Relaxed structures: Ge/Al0.8125Ga0.1875As0.8125Sb0.1875 on GaAs(110)

Each layer is strained to the substrate's lattice, and an alloy is one quasirandom cell.

Bulk Al0.8125Ga0.1875As0.8125Sb0.1875, strained in its (110) plane (13 Al, 13 As, 3 Ga and 3 Sb atoms), relaxed in r2SCAN+rVV10:
32
Lattice="7.9917 0 0 0 11.302 0 0 0 8.2366" pbc="T T T"
Al 3.995 5.581 0.929
Al 3.984 11.21 0.933
Al 0.011 0.011 1.012
As 1.963 4.225 0.997
As 6.032 4.232 0.978
Al 0.006 5.69 1.007
As 1.962 9.879 0.994
As 6.027 9.877 1.001
Al 6.101 2.835 2.971
As 0.028 1.364 3.074
Sb 3.984 1.367 3.079
Al 1.907 2.918 3.087
As 0.024 7.08 3.067
Sb 3.982 7.066 3.075
Al 1.908 8.604 3.076
Ga 6.078 8.558 3.092
Al 7.991 0.03 5.169
As 1.947 4.218 5.186
Sb 6.016 4.226 5.168
Al 0.086 5.779 5.162
As 1.965 9.88 5.186
As 6.028 9.878 5.183
Al 3.883 5.67 5.264
Al 3.999 11.233 5.253
As 0.019 1.364 7.223
As 3.978 1.379 7.227
Al 1.973 2.813 7.216
As 0.022 7.073 7.225
As 3.979 7.091 7.237
Al 1.976 8.497 7.224
Ga 6.022 8.467 7.209
Ga 6.016 2.738 7.278

A superlattice of the two layers (26 Al, 26 As, 6 Ga, 64 Ge and 6 Sb atoms), relaxed in r2SCAN:
128
Lattice="7.9917 0 0 0 11.302 0 0 0 32.4605" pbc="T T T"
Ge 2.005 4.254 0.927
Ge 5.988 9.914 0.946
Ge 0.009 0 1.039
Ge 5.987 4.256 0.974
Ge 0.004 5.658 1.011
Ge 3.992 5.677 1.029
Ge 2.005 9.91 0.971
Ge 3.987 0.019 1.053
Ge 3.999 1.507 2.992
Ge 7.99 1.505 2.978
Ge 1.999 2.919 2.981
Ge 5.995 2.921 3.014
Ge 3.999 7.143 2.989
Ge 7.991 7.14 2.97
Ge 1.999 8.551 2.995
Ge 5.994 8.557 2.982
Ge 0.002 0.075 4.974
Ge 3.996 0.073 4.978
Ge 1.998 4.31 4.992
Ge 5.996 4.314 5.012
Ge 0.001 5.725 4.977
Ge 3.997 5.723 4.984
Ge 1.998 9.958 4.994
Ge 5.996 9.961 4.988
Ge 0.002 1.483 6.979
Ge 3.997 1.483 6.979
Ge 1.998 2.898 6.993
Ge 5.996 2.896 7.001
Ge 0.002 7.138 6.979
Ge 3.996 7.138 6.979
Ge 1.998 8.552 6.995
Ge 5.996 8.551 6.992
Ge 0.002 0.075 8.982
Ge 3.996 0.072 8.975
Ge 1.998 4.311 8.996
Ge 5.997 4.312 8.994
Ge 0.001 5.728 8.981
Ge 3.997 5.724 8.975
Ge 1.998 9.962 8.995
Ge 5.996 9.962 8.996
Ge 0.002 1.485 10.983
Ge 3.997 1.488 10.965
Ge 1.999 2.901 11.003
Ge 5.995 2.899 10.991
Ge 0.002 7.139 10.983
Ge 3.996 7.142 10.966
Ge 2 8.554 10.999
Ge 5.995 8.554 11.004
Ge 0.003 0.082 12.986
Ge 3.996 0.101 12.969
Ge 2.005 4.329 13.003
Ge 5.99 4.331 12.978
Ge 0 5.733 12.982
Ge 3.998 5.751 12.966
Ge 2.005 9.977 12.998
Ge 5.99 9.98 13.008
Ge 6.006 2.845 14.918
Ge 1.991 8.473 14.937
Ge 4.003 1.436 15.011
Ge 7.988 1.437 15.016
Ge 1.99 2.838 14.957
Ge 4.001 7.075 15.015
Ge 7.99 7.078 15.019
Ge 6.005 8.488 14.963
Al 3.997 5.532 16.926
Al 3.993 11.174 16.904
As 1.962 4.184 17.036
As 6.037 4.185 16.981
Al 0.007 5.665 17.024
As 1.962 9.839 16.984
As 6.032 9.836 17.035
Al 0.007 11.299 17.002
Al 6.102 2.738 18.953
As 0.032 1.28 19.103
Sb 3.978 1.282 19.086
Al 1.905 2.833 19.099
As 0.028 7.015 19.101
Sb 3.976 6.998 19.084
Al 1.907 8.539 19.07
Ga 6.077 8.481 19.107
Sb 6.014 4.154 21.141
As 1.948 4.148 21.185
Al 0.088 5.705 21.176
As 1.966 9.81 21.182
As 6.025 9.81 21.187
Al 7.991 11.256 21.186
Al 3.882 5.6 21.271
Al 3.997 11.161 21.266
As 0.018 1.297 23.226
As 3.976 1.313 23.231
Al 1.973 2.742 23.208
As 0.02 7.003 23.23
As 3.979 7.019 23.242
Al 1.977 8.423 23.215
Ga 6.02 8.397 23.205
Ga 6.015 2.671 23.262
As 1.963 4.158 25.214
As 6.028 4.163 25.199
Al 3.993 5.511 25.169
Al 0.004 5.616 25.24
As 1.962 9.812 25.212
As 6.023 9.811 25.22
Al 3.983 11.145 25.173
Al 0.009 11.242 25.244
Al 6.099 2.766 27.191
As 0.025 1.298 27.299
Sb 3.982 1.3 27.325
Al 1.904 2.846 27.291
As 0.019 7.01 27.29
Sb 3.98 6.993 27.32
Al 1.905 8.529 27.284
Ga 6.074 8.487 27.299
As 1.937 4.148 29.372
Sb 6.023 4.146 29.393
Al 0.082 5.711 29.385
As 1.955 9.81 29.378
As 6.032 9.802 29.374
Al 7.984 11.261 29.387
Al 3.883 5.576 29.502
Al 3.999 11.139 29.486
As 0.008 1.33 31.435
As 3.982 1.328 31.441
Al 1.985 2.779 31.417
As 0.015 7.049 31.435
As 3.981 7.049 31.447
Al 1.988 8.478 31.444
Ga 6.006 8.462 31.44
Ga 6.001 2.718 31.554
